Relaxed structures from a DFT study of the intrinsic stacking fault on (111) in a random zinc-blende Cd0.5Hg0.5Te alloy

They can include metastable forms and reference structures, such as a clean host or a free molecule. Learned potentials proposed many of the starting structures, and made any amorphous part.

The alloy (36 Cd, 36 Hg and 72 Te atoms), relaxed in r2SCAN:
144
Lattice="13.9266 -8.0405 0 0 16.0811 0 2.3211 1.3401 22.7629" pbc="T T T"
Hg 9.286 -2.675 0.476
Cd 13.926 -2.674 0.471
Cd 2.324 1.344 0.469
Hg 6.96 1.346 0.47
Cd 11.608 1.343 0.472
Hg 4.639 5.364 0.47
Hg 9.282 5.366 0.471
Cd 13.923 5.365 0.47
Cd 2.322 9.38 0.473
Cd 6.964 9.385 0.475
Hg 11.613 9.381 0.474
Hg 4.641 13.401 0.472
Te 9.282 -2.679 3.319
Te 13.931 -2.677 3.31
Te 2.331 1.335 3.309
Te 6.964 1.348 3.317
Te 11.605 1.349 3.312
Te 4.641 5.361 3.321
Te 9.278 5.358 3.317
Te 13.933 5.357 3.31
Te 2.312 9.375 3.313
Te 6.961 9.374 3.311
Te 11.608 9.381 3.317
Te 4.637 13.402 3.317
Hg 13.931 -5.362 4.264
Hg 6.961 -1.338 4.266
Hg 11.603 -1.339 4.266
Cd 4.641 2.681 4.262
Cd 9.288 2.679 4.264
Cd 13.926 2.681 4.263
Cd 2.322 6.701 4.269
Cd 6.962 6.701 4.267
Hg 11.606 6.7 4.264
Hg 4.639 10.719 4.265
Hg 9.283 10.721 4.265
Cd 2.315 14.743 4.266
Te 13.927 -5.361 7.118
Te 6.958 -1.338 7.121
Te 11.606 -1.344 7.119
Te 4.651 2.684 7.11
Te 9.28 2.682 7.111
Te 13.927 2.679 7.109
Te 2.321 6.694 7.113
Te 6.966 6.7 7.115
Te 11.602 6.697 7.118
Te 4.648 10.724 7.119
Te 9.282 10.72 7.119
Te 2.325 14.741 7.112
Hg 9.283 -2.681 8.076
Cd 13.927 -2.682 8.063
Hg 2.324 1.343 8.071
Cd 6.965 1.34 8.068
Hg 11.606 1.338 8.07
Cd 4.644 5.364 8.062
Cd 9.283 5.357 8.067
Hg 13.927 5.361 8.068
Hg 2.323 9.381 8.067
Cd 6.963 9.377 8.064
Hg 11.606 9.379 8.074
Cd 4.639 13.401 8.068
Te 9.283 -2.681 10.927
Te 13.923 -2.683 10.912
Te 2.329 1.336 10.922
Te 6.966 1.338 10.914
Te 11.605 1.346 10.921
Te 4.642 5.353 10.909
Te 9.291 5.359 10.913
Te 13.929 5.361 10.923
Te 2.316 9.378 10.918
Te 6.962 9.378 10.913
Te 11.608 9.379 10.925
Te 4.644 13.403 10.914
Hg 13.93 -5.361 11.872
Cd 6.963 -1.341 11.864
Hg 11.607 -1.338 11.873
Cd 4.648 2.679 11.863
Cd 9.281 2.681 11.862
Cd 13.927 2.68 11.863
Hg 2.317 6.695 11.864
Hg 6.961 6.698 11.866
Cd 11.607 6.7 11.864
Hg 4.639 10.716 11.868
Hg 9.282 10.716 11.874
Cd 2.323 14.737 11.862
Te 13.934 -5.358 14.715
Te 6.96 -1.34 14.703
Te 11.61 -1.338 14.714
Te 4.645 2.678 14.704
Te 9.285 2.687 14.702
Te 13.928 2.685 14.704
Te 2.33 6.697 14.709
Te 6.959 6.696 14.711
Te 11.607 6.693 14.704
Te 4.637 10.72 14.713
Te 9.288 10.72 14.715
Te 2.328 14.738 14.703
Hg 11.609 -4.019 15.66
Cd 4.642 0 15.652
Hg 9.284 0 15.655
Hg 13.933 0 15.658
Cd 2.33 4.019 15.654
Cd 6.963 4.015 15.652
Cd 11.607 4.014 15.654
Cd 4.645 8.042 15.653
Hg 9.285 8.038 15.656
Hg 13.926 8.039 15.657
Cd 2.318 12.064 15.653
Hg 6.964 12.059 15.658
Te 11.605 -4.02 18.51
Te 4.639 -0.005 18.491
Te 9.284 -0.004 18.498
Te 13.932 -0.004 18.505
Te 2.315 4.023 18.493
Te 6.964 4.022 18.492
Te 11.594 4.019 18.492
Te 9.283 8.041 18.507
Te 13.919 8.04 18.5
Te 4.641 8.051 18.494
Te 2.315 12.054 18.492
Te 6.968 12.058 18.505
Cd 9.284 -2.677 19.448
Cd 13.925 -2.682 19.447
Hg 2.32 1.337 19.441
Hg 6.959 1.337 19.442
Hg 11.605 1.338 19.448
Hg 4.641 5.363 19.442
Cd 9.279 5.36 19.442
Hg 13.919 5.357 19.444
Cd 2.321 9.382 19.449
Cd 6.962 9.378 19.446
Cd 11.603 9.381 19.445
Hg 4.637 13.396 19.443
Te 9.286 -2.681 22.287
Te 13.933 -2.675 22.286
Te 2.331 1.339 22.288
Te 6.962 1.342 22.287
Te 11.609 1.347 22.292
Te 4.637 5.36 22.289
Te 9.282 5.367 22.281
Te 13.929 5.361 22.291
Te 2.321 9.384 22.288
Te 6.964 9.392 22.286
Te 11.604 9.389 22.286
Te 4.635 13.398 22.29

The alloy (36 Cd, 36 Hg and 72 Te atoms), relaxed in r2SCAN:
144
Lattice="13.9266 -8.0405 0 0 16.0811 0 -2.3211 1.3401 22.7627" pbc="T T T"
Hg 11.611 -6.7 0.473
Hg 9.284 -2.675 0.474
Cd 2.322 1.343 0.466
Hg 6.958 1.346 0.474
Cd 11.606 1.342 0.473
Cd -0.002 5.366 0.47
Hg 4.636 5.364 0.471
Hg 9.281 5.367 0.473
Cd 2.318 9.379 0.471
Cd 6.961 9.385 0.477
Cd -0.006 13.404 0.468
Hg 4.638 13.401 0.475
Te 11.611 -6.701 3.316
Te 4.639 -2.68 3.32
Te 9.284 -2.68 3.317
Te 2.335 1.334 3.306
Te 6.965 1.347 3.32
Te 11.608 1.347 3.313
Te 0.008 5.364 3.309
Te 4.643 5.361 3.321
Te 9.282 5.359 3.319
Te 2.311 9.374 3.31
Te 6.963 9.375 3.314
Te 0.009 13.396 3.309
Hg 9.286 -5.362 4.267
Cd 2.319 -1.34 4.267
Hg 6.962 -1.339 4.269
Hg 11.606 -1.34 4.264
Hg 0.008 2.678 4.258
Cd 4.643 2.681 4.264
Cd 9.289 2.679 4.262
Cd 2.324 6.7 4.269
Cd 6.965 6.701 4.265
Hg 11.609 6.7 4.265
Cd 0 10.721 4.269
Hg 4.64 10.718 4.265
Te 9.287 -5.361 7.121
Te 2.313 -1.335 7.112
Te 6.963 -1.343 7.123
Te 11.605 -1.347 7.118
Te 0.008 2.683 7.114
Te 4.637 2.684 7.111
Te 9.286 2.679 7.11
Te 2.325 6.701 7.115
Te 6.961 6.698 7.112
Te 11.61 6.7 7.118
Te 0.004 10.724 7.113
Te 4.639 10.72 7.118
Hg 11.611 -6.7 8.074
Hg 4.637 -2.678 8.073
Cd 9.284 -2.682 8.066
Cd 2.325 1.34 8.068
Hg 6.962 1.34 8.07
Hg 11.606 1.336 8.069
Cd 0.005 5.363 8.061
Cd 4.644 5.361 8.067
Hg 9.287 5.36 8.068
Cd 2.319 9.38 8.063
Hg 6.965 9.382 8.073
Cd 0.001 13.397 8.068
Te 11.612 -6.704 10.925
Te 9.279 -2.682 10.915
Te 2.322 1.339 10.914
Te 6.961 1.347 10.921
Te 11.6 1.338 10.92
Te -0.003 5.353 10.909
Te 4.647 5.359 10.912
Te 9.284 5.361 10.923
Te 2.318 9.379 10.912
Te 6.963 9.379 10.924
Te 0 13.404 10.913
Te 4.638 13.401 10.924
Hg 9.285 -5.362 11.873
Cd 2.319 -1.341 11.863
Hg 6.961 -1.337 11.872
Hg 11.6 -1.345 11.866
Cd 0.005 2.68 11.865
Cd 4.637 2.682 11.862
Cd 9.283 2.681 11.863
Hg 2.317 6.699 11.865
Cd 6.962 6.701 11.863
Cd 11.605 6.696 11.863
Hg -0.003 10.717 11.868
Hg 4.638 10.717 11.872
Te 9.29 -5.358 14.716
Te 6.965 -1.338 14.713
Te 11.613 -1.344 14.711
Te 0.001 2.678 14.705
Te 4.641 2.687 14.702
Te 9.283 2.686 14.704
Te 2.315 6.696 14.71
Te 6.963 6.693 14.703
Te 11.611 6.697 14.703
Te -0.007 10.72 14.713
Te 4.644 10.721 14.714
Te 2.316 14.742 14.702
Hg 6.965 -4.019 15.66
Cd 11.613 -4.022 15.654
Cd -0.001 0 15.652
Hg 4.641 0.001 15.655
Hg 9.289 0 15.658
Cd 2.32 4.016 15.652
Cd 6.963 4.015 15.655
Cd 11.601 4.023 15.653
Cd 0.003 8.043 15.653
Hg 4.642 8.038 15.655
Hg 9.282 8.038 15.657
Hg 2.321 12.059 15.657
Te 6.965 -4.02 18.511
Te 11.603 -4.018 18.493
Te 4.645 -0.004 18.498
Te 9.293 -0.004 18.505
Te 2.325 4.022 18.492
Te 6.955 4.019 18.492
Te 11.603 4.013 18.492
Te 4.644 8.041 18.507
Te 9.279 8.04 18.5
Te 0.003 8.052 18.494
Te 2.33 12.058 18.504
Te 0.001 16.076 18.491
Cd 4.644 -2.677 19.448
Cd 9.286 -2.682 19.446
Hg 2.321 1.337 19.443
Hg 6.965 1.338 19.449
Cd 11.609 1.341 19.448
Hg 0.002 5.363 19.441
Cd 4.64 5.361 19.443
Hg 9.28 5.357 19.444
Cd 2.323 9.378 19.447
Cd 6.964 9.381 19.446
Hg 11.607 9.377 19.44
Hg -0.001 13.396 19.443
Te 11.612 -6.703 22.287
Te 4.64 -2.68 22.288
Te 9.289 -2.676 22.285
Te 2.318 1.341 22.287
Te 6.964 1.348 22.293
Te 11.602 1.343 22.286
Te -0.008 5.36 22.288
Te 4.637 5.367 22.282
Te 9.284 5.36 22.291
Te 2.32 9.392 22.287
Te 6.959 9.39 22.287
Te -0.009 13.398 22.289

The alloy (36 Cd, 36 Hg and 72 Te atoms), relaxed in r2SCAN:
144
Lattice="13.9266 -8.0405 0 0 16.0811 0 0 -2.6802 22.7627" pbc="T T T"
Hg 11.612 -6.703 0.472
Hg 4.639 -2.683 0.47
Hg 9.284 -2.677 0.475
Cd 13.925 -2.678 0.472
Cd 2.323 1.341 0.468
Hg 6.958 1.344 0.472
Cd 11.607 1.34 0.471
Hg 4.637 5.361 0.471
Hg 9.282 5.364 0.474
Cd 13.922 5.362 0.47
Cd 2.32 9.377 0.471
Cd 6.962 9.382 0.477
Te 11.608 -6.7 3.315
Te 4.638 -2.678 3.315
Te 9.282 -2.678 3.318
Te 2.333 1.336 3.308
Te 6.964 1.35 3.319
Te 11.606 1.351 3.31
Te 0.007 5.363 3.311
Te 4.642 5.362 3.322
Te 9.28 5.361 3.32
Te 2.311 9.376 3.31
Te 6.961 9.376 3.314
Te 0.007 13.399 3.311
Hg 9.283 -5.359 4.267
Cd 2.317 -1.338 4.265
Hg 6.962 -1.337 4.266
Hg 11.605 -1.338 4.26
Hg 0.005 2.68 4.263
Cd 4.641 2.683 4.267
Cd 9.289 2.681 4.264
Cd 2.322 6.701 4.269
Cd 6.963 6.703 4.267
Hg 11.607 6.701 4.268
Cd -0.001 10.724 4.265
Hg 4.639 10.72 4.263
Te 9.285 -5.362 7.12
Te 2.329 -1.335 7.11
Te 6.961 -1.337 7.122
Te 11.607 -1.341 7.113
Te 0 2.673 7.117
Te 4.645 2.681 7.115
Te 9.282 2.675 7.111
Te 2.326 6.704 7.114
Te 6.96 6.7 7.114
Te 11.606 6.701 7.121
Te 0.005 10.721 7.11
Te 4.636 10.725 7.117
Cd 11.604 -6.701 8.065
Cd 4.643 -2.679 8.068
Hg 9.287 -2.68 8.072
Cd 2.325 1.343 8.063
Cd 6.964 1.342 8.068
Hg 11.609 1.34 8.068
Hg 0.001 5.356 8.067
Cd 4.641 5.36 8.064
Hg 9.284 5.358 8.073
Cd 2.321 9.379 8.066
Hg 6.96 9.383 8.073
Hg 0.003 13.403 8.072
Te 11.601 -6.704 10.914
Te 4.644 -2.683 10.914
Te 9.284 -2.675 10.924
Te 13.922 -2.683 10.919
Te 2.319 1.332 10.91
Te 6.969 1.338 10.913
Te 11.607 1.34 10.923
Te 4.64 5.357 10.913
Te 9.286 5.357 10.923
Te 2.323 9.382 10.912
Te 6.962 9.379 10.924
Te 0.008 13.396 10.923
Hg 9.284 -5.36 11.873
Hg 13.922 -5.366 11.866
Cd 2.327 -1.342 11.864
Cd 6.959 -1.34 11.863
Cd 11.606 -1.341 11.865
Hg 4.639 2.677 11.866
Cd 9.285 2.679 11.863
Hg 2.319 6.695 11.867
Hg 6.96 6.695 11.871
Hg 11.608 6.698 11.872
Cd 0.002 10.715 11.862
Cd 4.642 10.718 11.863
Te 9.288 -5.359 14.714
Te 2.323 -1.343 14.704
Te 6.963 -1.334 14.703
Te 11.606 -1.336 14.705
Te 0.008 2.676 14.711
Te 4.637 2.675 14.711
Te 9.285 2.672 14.703
Te 2.315 6.699 14.713
Te 6.966 6.699 14.713
Te 11.612 6.701 14.714
Te 0.006 10.717 14.702
Te 4.638 10.72 14.702
Hg 6.962 -4.021 15.655
Hg 11.611 -4.021 15.659
Cd 0.008 -0.002 15.653
Cd 4.641 -0.005 15.652
Cd 9.285 -0.006 15.655
Cd 13.924 0.003 15.653
Cd 2.324 4.022 15.653
Hg 6.964 4.017 15.655
Hg 11.605 4.017 15.656
Hg 4.643 8.038 15.657
Hg 9.287 8.04 15.66
Cd 2.321 12.059 15.651
Te 13.922 -8.035 18.493
Te 6.964 -4.022 18.498
Te 11.612 -4.021 18.506
Te 4.644 0.005 18.492
Te 9.275 0.002 18.493
Te 13.922 -0.004 18.492
Te 2.322 4.034 18.494
Te 6.964 4.024 18.507
Te 11.599 4.023 18.5
Te 4.649 8.04 18.504
Te 9.285 8.043 18.51
Te 2.32 12.059 18.49
Cd 11.605 -6.7 19.446
Hg 4.64 -2.68 19.442
Hg 9.285 -2.679 19.449
Hg 2.321 1.346 19.442
Cd 6.96 1.343 19.443
Hg 11.599 1.34 19.445
Cd 0.001 5.364 19.449
Cd 4.642 5.36 19.446
Cd 9.283 5.363 19.446
Hg 2.318 9.378 19.442
Cd 6.964 9.386 19.447
Hg 0 13.4 19.441
Te 11.611 -6.698 22.285
Te 4.64 -2.681 22.286
Te 9.285 -2.675 22.293
Te 13.925 -2.681 22.288
Te 2.314 1.337 22.288
Te 6.96 1.345 22.282
Te 11.606 1.338 22.291
Te 4.642 5.369 22.286
Te 9.281 5.366 22.287
Te 2.312 9.375 22.289
Te 6.963 9.377 22.287
Te 0.008 13.397 22.287

The alloy (36 Cd, 36 Hg and 72 Te atoms), relaxed in r2SCAN:
144
Lattice="13.9266 -8.0405 0 0 16.0811 0 -2.3211 1.3401 22.763" pbc="T T T"
Hg 11.613 -6.701 0.472
Hg 9.285 -2.676 0.476
Cd 2.324 1.342 0.469
Hg 6.96 1.344 0.473
Cd 11.608 1.341 0.472
Cd 0 5.364 0.47
Hg 4.639 5.362 0.471
Hg 9.283 5.365 0.472
Cd 2.321 9.378 0.472
Cd 6.964 9.383 0.478
Cd -0.004 13.403 0.469
Hg 4.64 13.398 0.475
Te 11.607 -6.696 3.315
Te 9.279 -2.676 3.319
Te 2.33 1.336 3.31
Te 6.962 1.348 3.32
Te 11.603 1.35 3.311
Te 0.003 5.367 3.309
Te 4.641 5.362 3.321
Te 9.28 5.361 3.318
Te 2.309 9.376 3.312
Te 6.961 9.377 3.314
Te 0.005 13.398 3.31
Te 4.635 13.401 3.32
Hg 9.282 -5.358 4.264
Cd 2.314 -1.337 4.264
Hg 6.957 -1.338 4.267
Hg 11.602 -1.337 4.262
Hg 0.005 2.682 4.258
Cd 4.64 2.683 4.262
Cd 9.286 2.681 4.259
Cd 2.321 6.701 4.263
Cd 6.963 6.703 4.262
Hg 11.607 6.705 4.259
Cd -0.004 10.722 4.262
Hg 4.638 10.718 4.265
Te 9.287 -5.358 7.109
Te 2.33 -1.345 7.103
Te 6.958 -1.339 7.112
Te 11.605 -1.344 7.107
Te 0.003 2.687 7.105
Te 4.645 2.679 7.103
Te 9.279 2.685 7.098
Te 2.332 6.694 7.101
Te 6.961 6.696 7.102
Te 11.61 6.705 7.103
Te 0.006 10.723 7.101
Te 4.637 10.716 7.112
Hg 11.607 4.022 8.048
Cd 11.606 -4.022 8.054
Hg 0.006 0.003 8.056
Cd 4.64 0.003 8.06
Hg 9.284 0.003 8.056
Cd 2.326 4.019 8.053
Cd 6.963 4.02 8.058
Hg 0.002 8.039 8.05
Cd 4.646 8.038 8.057
Hg 9.287 8.042 8.058
Cd 2.321 12.06 8.06
Hg 6.962 12.059 8.063
Te 6.969 -4.021 10.915
Te 11.614 -4.025 10.901
Te 4.637 0.002 10.905
Te 9.289 0.002 10.909
Te 2.321 4.012 10.9
Te 6.962 4.017 10.903
Te 11.6 4.021 10.903
Te 0.004 8.041 10.903
Te 4.648 8.037 10.903
Te 9.284 8.032 10.912
Te 2.322 12.062 10.905
Te 0.001 16.079 10.913
Hg 9.29 -5.363 11.864
Hg 6.966 -1.338 11.863
Hg 11.61 -1.342 11.858
Cd 0.004 2.678 11.859
Cd 4.643 2.679 11.856
Cd 9.283 2.679 11.855
Hg 2.324 6.701 11.859
Cd 6.963 6.697 11.857
Cd 11.608 6.697 11.855
Hg -0.002 10.72 11.858
Hg 4.645 10.719 11.863
Cd 2.323 14.737 11.857
Te 9.288 -5.359 14.715
Te 6.965 -1.338 14.713
Te 11.611 -1.344 14.711
Te 0.001 2.677 14.705
Te 4.642 2.685 14.702
Te 9.284 2.684 14.702
Te 2.316 6.696 14.711
Te 6.963 6.694 14.704
Te 11.609 6.698 14.702
Te -0.005 10.72 14.712
Te 4.643 10.72 14.713
Te 2.318 14.74 14.704
Hg 6.964 -4.02 15.663
Cd 11.611 -4.022 15.654
Hg 4.642 -0.001 15.659
Hg 9.287 0 15.662
Cd 2.32 4.015 15.651
Cd 6.963 4.014 15.653
Cd 11.601 4.023 15.651
Cd 0.002 8.042 15.654
Hg 4.642 8.039 15.659
Hg 9.282 8.039 15.661
Hg 2.321 12.058 15.661
Cd -0.001 16.079 15.651
Te 6.962 -4.019 18.511
Te 11.6 -4.017 18.493
Te 4.643 -0.003 18.501
Te 9.29 -0.002 18.507
Te 2.322 4.023 18.491
Te 6.953 4.021 18.492
Te 11.6 4.015 18.491
Te 4.641 8.042 18.508
Te 9.277 8.042 18.503
Te 0 8.052 18.494
Te 2.327 12.059 18.506
Te -0.002 16.077 18.49
Hg 11.606 -6.702 19.441
Cd 4.642 -2.677 19.45
Cd 9.283 -2.681 19.446
Hg 2.317 1.339 19.443
Hg 6.963 1.34 19.45
Cd 11.607 1.343 19.448
Hg 0 5.363 19.442
Cd 4.638 5.361 19.442
Hg 9.278 5.357 19.444
Cd 2.32 9.378 19.448
Cd 6.961 9.382 19.447
Hg -0.005 13.397 19.443
Te 11.615 -6.704 22.288
Te 9.291 -2.676 22.285
Te 2.32 1.339 22.288
Te 6.966 1.346 22.294
Te 11.605 1.341 22.287
Te -0.006 5.358 22.289
Te 4.64 5.365 22.281
Te 9.287 5.359 22.291
Te 2.322 9.39 22.288
Te 6.961 9.388 22.287
Te -0.007 13.396 22.29
Te 4.643 13.398 22.289

The alloy (36 Cd, 36 Hg and 72 Te atoms), relaxed in r2SCAN:
144
Lattice="13.9266 -8.0405 0 0 16.0811 0 0 -2.6802 22.7629" pbc="T T T"
Hg 11.611 -6.699 0.475
Hg 4.638 -2.68 0.473
Hg 9.284 -2.674 0.474
Cd 13.925 -2.674 0.471
Cd 2.322 1.345 0.47
Hg 6.958 1.347 0.473
Cd 11.607 1.344 0.471
Hg 4.637 5.364 0.473
Hg 9.281 5.367 0.474
Cd 13.921 5.365 0.469
Cd 2.32 9.381 0.47
Cd 6.962 9.385 0.478
Te 11.608 -6.701 3.318
Te 4.638 -2.683 3.318
Te 9.281 -2.68 3.317
Te 2.331 1.334 3.311
Te 6.963 1.346 3.32
Te 11.605 1.347 3.31
Te 0.005 5.363 3.31
Te 4.642 5.359 3.323
Te 9.281 5.358 3.32
Te 2.311 9.373 3.31
Te 6.963 9.373 3.315
Te 0.006 13.396 3.31
Hg 9.284 -5.36 4.265
Cd 2.316 -1.341 4.261
Hg 6.96 -1.34 4.263
Hg 11.603 -1.34 4.26
Hg 0.005 2.679 4.261
Cd 4.641 2.68 4.264
Cd 9.288 2.677 4.261
Cd 13.925 2.679 4.26
Cd 2.321 6.699 4.263
Cd 6.964 6.7 4.265
Hg 11.608 6.701 4.264
Hg 4.639 10.715 4.262
Te 9.285 -5.355 7.11
Te 2.33 -1.346 7.099
Te 6.958 -1.338 7.109
Te 11.603 -1.344 7.105
Te 0.002 2.688 7.108
Te 4.645 2.68 7.105
Te 9.28 2.685 7.101
Te 2.329 6.697 7.102
Te 6.961 6.697 7.105
Te 11.61 6.704 7.108
Te 0.007 10.724 7.098
Te 4.636 10.715 7.109
Hg -0.001 8.04 8.05
Hg 6.959 -4.021 8.06
Cd 11.606 -4.022 8.056
Hg 0.007 0.003 8.055
Cd 4.638 0.004 8.056
Hg 9.283 0.003 8.056
Cd 2.326 4.02 8.052
Cd 6.962 4.022 8.059
Hg 11.608 4.022 8.052
Cd 4.646 8.037 8.057
Hg 9.287 8.044 8.061
Cd 2.321 12.062 8.059
Te 6.959 -4.018 10.915
Te 11.609 -4.016 10.903
Te 0.005 -0.004 10.908
Te 4.642 -0.008 10.901
Te 9.285 -0.001 10.912
Te 13.921 0.003 10.905
Te 2.324 4.023 10.9
Te 6.968 4.017 10.904
Te 11.605 4.012 10.907
Te 4.645 8.045 10.903
Te 9.288 8.042 10.912
Te 2.321 12.06 10.904
Hg 9.288 -5.357 11.865
Cd 2.323 -1.344 11.858
Cd 6.964 -1.338 11.857
Cd 11.607 -1.342 11.858
Hg 0.003 2.679 11.858
Hg 4.641 2.68 11.859
Cd 9.284 2.68 11.856
Hg 2.323 6.704 11.859
Hg 6.965 6.699 11.862
Hg 11.606 6.695 11.862
Cd 0.002 10.722 11.854
Cd 4.641 10.719 11.858
Te 9.287 -5.36 14.715
Te 2.322 -1.344 14.704
Te 6.963 -1.336 14.704
Te 11.605 -1.338 14.704
Te 0.006 2.676 14.71
Te 4.638 2.675 14.711
Te 9.285 2.674 14.704
Te 2.316 6.699 14.711
Te 6.965 6.698 14.712
Te 11.61 6.701 14.714
Te 0.004 10.718 14.701
Te 4.64 10.719 14.704
Hg 6.963 -4.022 15.661
Hg 11.609 -4.022 15.663
Cd 0.006 -0.002 15.653
Cd 4.641 -0.005 15.651
Cd 9.285 -0.006 15.654
Cd 13.923 0.002 15.651
Cd 2.323 4.021 15.652
Hg 6.964 4.018 15.659
Hg 11.604 4.019 15.661
Hg 4.643 8.036 15.66
Hg 9.286 8.039 15.663
Cd 2.32 12.059 15.651
Te 13.922 -8.038 18.492
Te 6.964 -4.024 18.502
Te 11.612 -4.024 18.508
Te 4.644 0.002 18.492
Te 9.274 0 18.492
Te 13.922 -0.007 18.49
Te 2.322 4.031 18.493
Te 6.964 4.021 18.508
Te 11.6 4.021 18.503
Te 4.649 8.037 18.506
Te 9.284 8.04 18.511
Te 2.32 12.056 18.49
Cd 11.605 -6.703 19.447
Hg 4.638 -2.682 19.444
Hg 9.285 -2.681 19.45
Hg 2.321 1.343 19.442
Cd 6.959 1.34 19.443
Hg 11.6 1.336 19.444
Cd 0.002 5.362 19.448
Cd 4.641 5.357 19.448
Cd 9.283 5.361 19.448
Hg 2.317 9.377 19.442
Cd 6.963 9.383 19.449
Hg 0.001 13.399 19.442
Te 11.611 -6.695 22.285
Te 4.639 -2.677 22.289
Te 9.285 -2.671 22.294
Te 13.925 -2.676 22.287
Te 2.314 1.341 22.289
Te 6.959 1.348 22.282
Te 11.606 1.342 22.291
Te 4.642 5.372 22.288
Te 9.281 5.37 22.289
Te 2.312 9.379 22.289
Te 6.963 9.38 22.288
Te 0.008 13.401 22.289

The alloy (36 Cd, 36 Hg and 72 Te atoms), relaxed in r2SCAN:
144
Lattice="13.9266 -8.0405 0 0 16.0811 0 2.3211 1.3401 22.763" pbc="T T T"
Hg 9.283 -2.676 0.476
Cd 13.923 -2.676 0.472
Cd 2.321 1.342 0.469
Hg 6.957 1.344 0.472
Cd 11.605 1.341 0.471
Hg 4.636 5.361 0.472
Hg 9.28 5.364 0.472
Cd 13.92 5.363 0.468
Cd 2.318 9.378 0.471
Cd 6.961 9.383 0.478
Hg 11.61 9.38 0.474
Hg 4.637 13.398 0.474
Te 9.283 -2.676 3.319
Te 13.933 -2.674 3.311
Te 2.332 1.337 3.31
Te 6.966 1.349 3.319
Te 11.607 1.349 3.31
Te 4.644 5.362 3.322
Te 9.283 5.361 3.319
Te 13.935 5.358 3.309
Te 2.313 9.376 3.311
Te 6.965 9.377 3.315
Te 11.611 9.384 3.317
Te 4.639 13.401 3.318
Hg 13.934 -5.359 4.262
Hg 6.961 -1.338 4.264
Hg 11.605 -1.337 4.264
Cd 4.643 2.682 4.261
Cd 9.29 2.68 4.26
Cd 13.926 2.682 4.26
Cd 2.323 6.701 4.263
Cd 6.966 6.703 4.263
Hg 11.609 6.704 4.261
Hg 4.641 10.718 4.263
Hg 9.286 10.724 4.265
Cd 2.318 14.744 4.262
Te 13.928 -5.354 7.109
Te 6.957 -1.339 7.109
Te 11.603 -1.343 7.109
Te 4.644 2.679 7.102
Te 9.28 2.685 7.099
Te 13.932 2.683 7.098
Te 2.329 6.695 7.102
Te 6.961 6.696 7.103
Te 11.609 6.704 7.105
Te 4.636 10.716 7.11
Te 9.286 10.725 7.111
Te 2.33 14.737 7.1
Cd 11.606 -4.022 8.058
Cd 4.639 0.004 8.059
Hg 9.282 0.003 8.057
Hg 13.926 -0.001 8.052
Cd 2.325 4.019 8.053
Cd 6.962 4.021 8.056
Hg 11.607 4.021 8.051
Cd 4.646 8.038 8.053
Hg 9.286 8.043 8.059
Hg 13.932 8.042 8.056
Cd 2.32 12.062 8.056
Hg 6.959 12.059 8.061
Te 11.609 -4.02 10.906
Te 4.641 -0.002 10.904
Te 9.28 0.001 10.911
Te 13.929 0.003 10.906
Te 2.328 4.016 10.9
Te 6.962 4.011 10.901
Te 11.604 4.017 10.908
Te 4.645 8.041 10.9
Te 9.288 8.037 10.912
Te 13.927 8.033 10.911
Te 2.314 12.062 10.901
Te 6.965 12.062 10.914
Hg 13.93 -5.362 11.862
Cd 6.962 -1.34 11.857
Hg 11.609 -1.338 11.863
Cd 4.643 2.677 11.858
Cd 9.284 2.68 11.855
Cd 13.926 2.68 11.856
Hg 2.323 6.7 11.856
Hg 6.964 6.698 11.86
Cd 11.606 6.696 11.856
Hg 4.643 10.721 11.861
Hg 9.289 10.719 11.865
Cd 2.323 14.739 11.856
Te 13.931 -5.359 14.712
Te 6.961 -1.342 14.704
Te 11.609 -1.339 14.713
Te 4.644 2.677 14.704
Te 9.284 2.685 14.702
Te 13.926 2.683 14.702
Te 2.327 6.696 14.709
Te 6.959 6.696 14.713
Te 11.606 6.694 14.704
Te 4.637 10.72 14.713
Te 9.287 10.719 14.716
Te 2.326 14.739 14.702
Hg 11.608 -4.02 15.662
Cd 4.642 -0.002 15.65
Hg 9.285 -0.001 15.66
Hg 13.931 -0.001 15.662
Cd 2.327 4.018 15.652
Cd 6.963 4.014 15.652
Cd 11.607 4.014 15.653
Cd 4.644 8.042 15.653
Hg 9.285 8.039 15.661
Hg 13.925 8.04 15.66
Cd 2.317 12.064 15.651
Hg 6.964 12.057 15.663
Te 11.606 -4.019 18.511
Te 4.641 -0.004 18.49
Te 9.285 -0.003 18.502
Te 13.934 -0.002 18.507
Te 2.317 4.024 18.491
Te 6.966 4.023 18.492
Te 11.596 4.02 18.491
Te 9.285 8.042 18.51
Te 13.921 8.042 18.502
Te 4.643 8.052 18.494
Te 2.316 12.055 18.49
Te 6.97 12.059 18.507
Cd 9.286 -2.677 19.45
Cd 13.927 -2.682 19.446
Hg 2.322 1.338 19.441
Hg 6.959 1.338 19.444
Hg 11.606 1.34 19.449
Hg 4.642 5.363 19.442
Cd 9.281 5.36 19.443
Hg 13.92 5.357 19.444
Cd 2.323 9.383 19.448
Cd 6.962 9.378 19.448
Cd 11.605 9.382 19.448
Hg 4.638 13.397 19.443
Te 9.282 -2.683 22.289
Te 13.93 -2.677 22.285
Te 2.327 1.337 22.288
Te 6.958 1.339 22.288
Te 11.605 1.346 22.293
Te 4.633 5.358 22.289
Te 9.279 5.365 22.282
Te 13.926 5.359 22.291
Te 2.317 9.381 22.287
Te 6.961 9.389 22.288
Te 11.6 9.388 22.288
Te 4.631 13.396 22.289
